Relaxed structures from a DFT study of these cases:
- the etch step (*Si)2(*SiH)GeH + H2O2(g) → (*Si)2GeH(OH) + *SiH(OH) (H2O2 breaking the Ge-Si dimer bond) on Si0.5Ge0.5(100)-(2×1), with one H on each dimer atom
- the etch step H2O2(g) → H2O (near the surface, with no covalent bond to it) + O (on the site's own Ge and its neighbour Si), with the surface's Ge-Si (the named bond) parted (the first reaction of H2O2 near the Ge-Si dimer bond of (*Si)2(*SiH)GeH) on Si0.5Ge0.5(100)-(2×1), with one H on each dimer atom

They can include metastable forms and reference structures, such as a clean host or a free molecule. Learned potentials proposed many of the starting structures, and made any amorphous part.

A slab (Ge28H26O2Si28), relaxed in r2SCAN+rVV10 with the first 32 atoms held:
84
Lattice="11.0667 0 0 0 11.0667 0 0 0 25" pbc="T T F"
H 3.598 0.842 6.015
H 9.121 0.841 6.005
H 4.704 1.916 6.021
H 10.257 1.954 6.036
H 0.807 3.582 6.037
H 6.372 3.599 6.016
H 1.93 4.685 6.029
H 7.483 4.721 6.046
H 9.133 6.326 6.044
H 3.584 6.371 6
H 4.724 7.489 6.036
H 10.237 7.505 6.044
H 0.831 9.102 6.049
H 6.342 9.119 6.042
H 1.928 10.234 6.016
H 7.467 10.225 6.018
Ge 2.767 0 6.959
Ge 8.3 0 6.959
Si 0 2.767 6.959
Ge 5.533 2.767 6.959
Ge 2.767 5.533 6.959
Si 8.3 5.533 6.959
Si 0 8.3 6.959
Si 5.533 8.3 6.959
Si 1.383 1.383 8.343
Ge 6.917 1.383 8.343
Si 4.15 4.15 8.343
Ge 9.683 4.15 8.343
Si 1.383 6.917 8.343
Si 6.917 6.917 8.343
Ge 4.15 9.683 8.343
Ge 9.683 9.683 8.343
Si 2.724 2.808 9.674
Si 0.05 5.514 9.703
Ge 5.532 5.534 9.72
Ge 2.752 8.278 9.742
Si 8.259 8.303 9.688
Si 5.551 11.047 9.714
Ge 11.065 0.045 9.76
Ge 8.333 2.739 9.786
Ge 4.119 1.384 10.982
Ge 9.667 6.902 10.988
Si 1.368 4.13 11.136
Si 6.932 4.162 11.056
Si 1.394 9.7 11.058
Si 9.716 1.397 11.229
Ge 4.16 6.919 11.222
Ge 6.908 9.666 11.169
Ge 5.535 2.775 12.362
Si 8.279 5.541 12.352
Ge 11.055 8.323 12.371
Si 2.771 11.056 12.351
Si 0.036 2.766 12.577
Ge 2.726 5.495 12.62
Si 5.536 8.307 12.638
Ge 8.341 11.059 12.638
Si 1.46 1.288 13.813
Ge 9.633 4.241 13.847
Si 6.983 6.832 13.836
Si 4.081 9.775 13.834
Ge 6.828 1.439 13.931
Ge 4.225 4.075 13.945
Ge 1.287 6.989 13.944
Si 9.78 9.608 13.92
Si 4.994 0.455 15.107
Ge 3.258 2.176 15.141
Si 6.064 5.074 15.111
Si 10.525 6.042 15.144
Ge 8.794 7.771 15.109
Ge 2.278 8.875 15.136
Si 0.522 10.588 15.062
Ge 7.779 3.325 15.155
H 0.178 11.057 16.444
H 5.344 0.041 16.498
H 5.722 5.49 16.503
H 10.842 5.621 16.537
H 8.335 8.137 16.536
H 2.827 2.515 16.577
H 8.189 2.983 16.598
H 2.692 8.553 16.576
O 11.059 8.351 17.507
H 10.143 8.31 17.819
H 0.667 10.044 17.978
O 0.583 9.229 18.498

A slab (Ge28H26O2Si28), relaxed in r2SCAN+rVV10 with the first 32 atoms held:
84
Lattice="11.0667 0 0 0 11.0667 0 0 0 25" pbc="T T F"
H 3.598 0.842 6.015
H 9.121 0.841 6.005
H 4.704 1.916 6.021
H 10.257 1.954 6.036
H 0.807 3.582 6.037
H 6.372 3.599 6.016
H 1.93 4.685 6.029
H 7.483 4.721 6.046
H 9.133 6.326 6.044
H 3.584 6.371 6
H 4.724 7.489 6.036
H 10.237 7.505 6.044
H 0.831 9.102 6.049
H 6.342 9.119 6.042
H 1.928 10.234 6.016
H 7.467 10.225 6.018
Ge 2.767 0 6.959
Ge 8.3 0 6.959
Si 0 2.767 6.959
Ge 5.533 2.767 6.959
Ge 2.767 5.533 6.959
Si 8.3 5.533 6.959
Si 0 8.3 6.959
Si 5.533 8.3 6.959
Si 1.383 1.383 8.343
Ge 6.917 1.383 8.343
Si 4.15 4.15 8.343
Ge 9.683 4.15 8.343
Si 1.383 6.917 8.343
Si 6.917 6.917 8.343
Ge 4.15 9.683 8.343
Ge 9.683 9.683 8.343
Si 2.723 2.806 9.674
Si 0.049 5.512 9.703
Ge 5.536 5.533 9.721
Ge 2.755 8.278 9.741
Si 8.258 8.301 9.689
Si 5.55 11.045 9.714
Ge 11.064 0.048 9.759
Ge 8.333 2.742 9.787
Ge 4.118 1.384 10.982
Ge 9.662 6.897 10.989
Si 1.365 4.127 11.135
Si 6.935 4.164 11.062
Si 1.397 9.704 11.051
Si 9.715 1.401 11.229
Ge 4.166 6.92 11.22
Ge 6.906 9.664 11.17
Ge 5.534 2.774 12.36
Si 8.281 5.541 12.368
Ge 11.052 8.328 12.353
Si 2.769 11.056 12.354
Si 0.034 2.766 12.586
Ge 2.733 5.49 12.608
Si 5.54 8.303 12.646
Ge 8.337 11.062 12.631
Si 1.461 1.288 13.82
Si 4.081 9.776 13.837
Ge 6.828 1.441 13.928
Ge 4.23 4.078 13.941
Ge 9.623 4.228 13.87
Si 6.987 6.831 13.858
Ge 1.291 6.989 13.91
Si 9.784 9.616 13.902
Si 4.996 0.459 15.106
Ge 3.261 2.181 15.14
Si 6.06 5.068 15.128
Si 10.529 6.06 15.118
Ge 8.806 7.792 15.112
Ge 2.264 8.875 15.118
Si 0.511 10.592 15.068
Ge 7.766 3.313 15.18
H 5.347 0.046 16.497
H 5.679 5.485 16.507
H 10.935 5.688 16.511
H 8.393 8.188 16.543
H 0.164 11.001 16.461
H 2.832 2.524 16.576
H 8.174 2.931 16.607
H 2.658 8.527 16.563
O 8.282 5.494 17.636
H 10.018 4.814 17.9
H 8.296 6.388 18.005
O 9.244 4.824 18.486

A slab (Ge28H26O2Si28), relaxed in r2SCAN+rVV10 with the first 32 atoms held:
84
Lattice="11.0667 0 0 0 11.0667 0 0 0 25" pbc="T T F"
H 3.598 0.842 6.015
H 9.121 0.841 6.005
H 4.704 1.916 6.021
H 10.257 1.954 6.036
H 0.807 3.582 6.037
H 6.372 3.599 6.016
H 1.93 4.685 6.029
H 7.483 4.721 6.046
H 9.133 6.326 6.044
H 3.584 6.371 6
H 4.724 7.489 6.036
H 10.237 7.505 6.044
H 0.831 9.102 6.049
H 6.342 9.119 6.042
H 1.928 10.234 6.016
H 7.467 10.225 6.018
Ge 2.767 0 6.959
Ge 8.3 0 6.959
Si 0 2.767 6.959
Ge 5.533 2.767 6.959
Ge 2.767 5.533 6.959
Si 8.3 5.533 6.959
Si 0 8.3 6.959
Si 5.533 8.3 6.959
Si 1.383 1.383 8.343
Ge 6.917 1.383 8.343
Si 4.15 4.15 8.343
Ge 9.683 4.15 8.343
Si 1.383 6.917 8.343
Si 6.917 6.917 8.343
Ge 4.15 9.683 8.343
Ge 9.683 9.683 8.343
Si 2.724 2.808 9.674
Si 0.051 5.514 9.703
Ge 5.532 5.534 9.72
Ge 2.753 8.278 9.741
Si 8.26 8.303 9.688
Si 5.551 11.047 9.714
Ge 11.064 0.044 9.76
Ge 8.333 2.739 9.786
Ge 4.119 1.385 10.981
Ge 9.667 6.902 10.988
Si 1.368 4.13 11.135
Si 6.933 4.162 11.056
Si 1.395 9.701 11.057
Si 9.716 1.397 11.228
Ge 4.161 6.92 11.221
Ge 6.909 9.666 11.169
Ge 5.535 2.775 12.362
Si 8.28 5.542 12.352
Ge 11.057 8.322 12.371
Si 2.771 11.057 12.351
Si 0.036 2.765 12.577
Ge 2.727 5.495 12.619
Si 5.538 8.307 12.637
Ge 8.343 11.058 12.638
Si 1.461 1.288 13.814
Ge 9.633 4.24 13.845
Si 6.985 6.833 13.836
Si 4.082 9.776 13.832
Ge 6.829 1.439 13.93
Ge 4.226 4.075 13.945
Ge 1.289 6.989 13.943
Si 9.782 9.608 13.92
Si 4.995 0.455 15.106
Ge 3.259 2.176 15.141
Si 6.066 5.073 15.11
Si 10.526 6.041 15.141
Ge 8.796 7.772 15.11
Ge 2.281 8.876 15.134
Si 0.524 10.589 15.064
Ge 7.78 3.324 15.154
H 0.181 11.055 16.448
H 5.345 0.04 16.496
H 5.725 5.488 16.503
H 10.844 5.617 16.534
H 8.339 8.14 16.537
H 2.829 2.515 16.578
H 8.189 2.983 16.597
H 2.699 8.552 16.573
O -0.001 8.339 17.511
H 10.159 8.298 17.845
H 0.698 10.017 17.997
O 0.622 9.192 18.503

A slab (Ge28H26O2Si28), relaxed in r2SCAN+rVV10 with the first 32 atoms held:
84
Lattice="11.0667 0 0 0 11.0667 0 0 0 25" pbc="T T F"
H 3.598 0.842 6.015
H 9.121 0.841 6.005
H 4.704 1.916 6.021
H 10.257 1.954 6.036
H 0.807 3.582 6.037
H 6.372 3.599 6.016
H 1.93 4.685 6.029
H 7.483 4.721 6.046
H 9.133 6.326 6.044
H 3.584 6.371 6
H 4.724 7.489 6.036
H 10.237 7.505 6.044
H 0.831 9.102 6.049
H 6.342 9.119 6.042
H 1.928 10.234 6.016
H 7.467 10.225 6.018
Ge 2.767 0 6.959
Ge 8.3 0 6.959
Si 0 2.767 6.959
Ge 5.533 2.767 6.959
Ge 2.767 5.533 6.959
Si 8.3 5.533 6.959
Si 0 8.3 6.959
Si 5.533 8.3 6.959
Si 1.383 1.383 8.343
Ge 6.917 1.383 8.343
Si 4.15 4.15 8.343
Ge 9.683 4.15 8.343
Si 1.383 6.917 8.343
Si 6.917 6.917 8.343
Ge 4.15 9.683 8.343
Ge 9.683 9.683 8.343
Si 2.724 2.807 9.674
Si 0.054 5.509 9.705
Ge 5.554 5.526 9.722
Ge 2.733 8.287 9.74
Si 8.256 8.305 9.689
Si 5.548 11.048 9.713
Ge 0.006 0.024 9.76
Ge 8.325 2.761 9.785
Ge 4.116 1.384 10.984
Ge 9.664 6.899 10.983
Si 1.372 4.125 11.138
Si 6.961 4.19 11.106
Si 1.367 9.672 11.102
Si 9.72 1.404 11.179
Ge 4.155 6.916 11.172
Ge 6.903 9.669 11.168
Ge 5.538 2.781 12.362
Si 8.333 5.578 12.425
Ge 11.013 8.272 12.434
Si 2.762 11.051 12.355
Si 0.023 2.74 12.548
Ge 8.346 0.035 12.593
Ge 2.748 5.511 12.588
Si 5.497 8.297 12.6
Si 1.458 1.291 13.811
Si 6.928 6.848 13.836
Si 4.075 9.772 13.832
Ge 6.833 1.447 13.925
Ge 4.227 4.085 13.934
Ge 9.678 4.211 13.873
Si 9.772 9.677 13.902
Ge 1.303 6.948 13.96
Si 4.994 0.46 15.092
Ge 3.263 2.181 15.127
Si 6.062 5.068 15.128
Ge 8.12 8.465 15.142
Ge 2.268 8.869 15.127
Si 0.523 10.601 15.08
Ge 7.788 3.324 15.162
Si 0.155 5.346 15.312
H 1.188 4.324 15.638
H 7.099 9.491 15.682
H 5.331 0.062 16.49
H 5.711 5.479 16.518
H 0.174 11.014 16.472
H 2.846 2.51 16.567
H 8.17 2.97 16.608
H 2.673 8.558 16.577
O 10.626 5.849 16.736
H 9.915 6.534 16.736
O 8.739 7.672 16.668
H 8.779 8.298 17.397

A slab (Ge28H26O2Si28), relaxed in r2SCAN+rVV10 with the first 32 atoms held:
84
Lattice="11.0667 0 0 0 11.0667 0 0 0 25" pbc="T T F"
H 3.598 0.842 6.015
H 9.121 0.841 6.005
H 4.704 1.916 6.021
H 10.257 1.954 6.036
H 0.807 3.582 6.037
H 6.372 3.599 6.016
H 1.93 4.685 6.029
H 7.483 4.721 6.046
H 9.133 6.326 6.044
H 3.584 6.371 6
H 4.724 7.489 6.036
H 10.237 7.505 6.044
H 0.831 9.102 6.049
H 6.342 9.119 6.042
H 1.928 10.234 6.016
H 7.467 10.225 6.018
Ge 2.767 0 6.959
Ge 8.3 0 6.959
Si 0 2.767 6.959
Ge 5.533 2.767 6.959
Ge 2.767 5.533 6.959
Si 8.3 5.533 6.959
Si 0 8.3 6.959
Si 5.533 8.3 6.959
Si 1.383 1.383 8.343
Ge 6.917 1.383 8.343
Si 4.15 4.15 8.343
Ge 9.683 4.15 8.343
Si 1.383 6.917 8.343
Si 6.917 6.917 8.343
Ge 4.15 9.683 8.343
Ge 9.683 9.683 8.343
Si 2.726 2.805 9.673
Si 0.053 5.51 9.704
Ge 5.553 5.526 9.722
Ge 2.732 8.287 9.74
Si 8.255 8.306 9.69
Si 5.55 11.046 9.714
Ge 0.005 0.025 9.759
Ge 8.325 2.762 9.786
Ge 4.118 1.382 10.984
Ge 9.664 6.9 10.984
Si 1.372 4.125 11.134
Si 6.961 4.191 11.106
Si 1.366 9.673 11.102
Si 9.714 1.399 11.179
Ge 4.161 6.922 11.17
Ge 6.904 9.669 11.174
Ge 5.541 2.779 12.362
Si 8.321 5.59 12.425
Ge 11 8.286 12.434
Si 2.764 11.049 12.355
Si 0.029 2.732 12.541
Ge 8.354 0.027 12.601
Ge 2.759 5.506 12.579
Si 5.505 8.291 12.607
Si 1.457 1.285 13.812
Si 4.08 9.771 13.831
Ge 6.833 1.441 13.924
Ge 4.232 4.084 13.934
Ge 9.655 4.19 13.851
Si 6.946 6.867 13.858
Ge 1.32 6.965 13.932
Si 9.755 9.662 13.927
Si 4.995 0.46 15.097
Ge 3.263 2.18 15.122
Si 6.062 5.078 15.123
Ge 2.267 8.88 15.128
Si 0.512 10.602 15.082
Ge 7.776 3.321 15.168
Si 0.159 5.337 15.221
Ge 8.112 8.478 15.224
H 1.193 4.34 15.633
H 7.054 9.53 15.604
H 5.326 0.067 16.496
H 5.709 5.47 16.518
H 0.185 11.019 16.476
H 2.843 2.514 16.562
H 8.179 2.972 16.609
O 10.498 5.881 16.621
H 2.668 8.545 16.575
H 9.261 7.163 16.751
O 8.624 7.893 16.822
H 11.047 5.903 17.41

A slab (Ge28H26O2Si28), relaxed in r2SCAN+rVV10 with the first 32 atoms held:
84
Lattice="11.0667 0 0 0 11.0667 0 0 0 25" pbc="T T F"
H 3.598 0.842 6.015
H 9.121 0.841 6.005
H 4.704 1.916 6.021
H 10.257 1.954 6.036
H 0.807 3.582 6.037
H 6.372 3.599 6.016
H 1.93 4.685 6.029
H 7.483 4.721 6.046
H 9.133 6.326 6.044
H 3.584 6.371 6
H 4.724 7.489 6.036
H 10.237 7.505 6.044
H 0.831 9.102 6.049
H 6.342 9.119 6.042
H 1.928 10.234 6.016
H 7.467 10.225 6.018
Ge 2.767 0 6.959
Ge 8.3 0 6.959
Si 0 2.767 6.959
Ge 5.533 2.767 6.959
Ge 2.767 5.533 6.959
Si 8.3 5.533 6.959
Si 0 8.3 6.959
Si 5.533 8.3 6.959
Si 1.383 1.383 8.343
Ge 6.917 1.383 8.343
Si 4.15 4.15 8.343
Ge 9.683 4.15 8.343
Si 1.383 6.917 8.343
Si 6.917 6.917 8.343
Ge 4.15 9.683 8.343
Ge 9.683 9.683 8.343
Si 2.72 2.813 9.677
Si 0.053 5.509 9.707
Ge 5.555 5.525 9.722
Ge 2.736 8.283 9.738
Si 8.259 8.303 9.689
Si 5.546 11.05 9.71
Ge 0.006 0.023 9.76
Ge 8.327 2.756 9.783
Ge 4.114 1.386 10.98
Ge 9.665 6.899 10.989
Si 1.367 4.129 11.146
Si 6.964 4.184 11.1
Si 1.371 9.668 11.097
Si 9.723 1.406 11.182
Ge 4.156 6.914 11.173
Ge 6.902 9.671 11.161
Ge 5.536 2.783 12.358
Si 8.324 5.574 12.423
Ge 11.017 8.277 12.436
Si 2.76 11.054 12.351
Ge 8.338 0.038 12.587
Si 0.013 2.748 12.559
Ge 2.741 5.524 12.595
Si 5.493 8.307 12.593
Si 1.456 1.293 13.808
Si 6.915 6.859 13.818
Si 4.072 9.774 13.826
Ge 6.831 1.449 13.919
Ge 4.221 4.085 13.928
Ge 9.663 4.217 13.893
Si 9.766 9.691 13.887
Ge 1.302 6.96 13.98
Si 5.003 0.451 15.091
Ge 3.268 2.176 15.122
Si 6.055 5.075 15.11
Ge 8.394 8.193 15.136
Ge 2.264 8.886 15.131
Si 0.514 10.609 15.075
Ge 7.772 3.325 15.166
H 1.285 4.234 15.204
Si 0.21 5.293 15.282
O 9.571 6.958 15.794
H 7.731 8.811 16.382
H 5.359 0.033 16.479
H 5.711 5.492 16.503
H 0.162 11.025 16.465
H 2.853 2.502 16.568
H 8.139 2.976 16.618
H 2.672 8.583 16.582
H 9.617 6.912 16.755
O 0.027 5.396 16.938
H 0.609 4.786 17.397
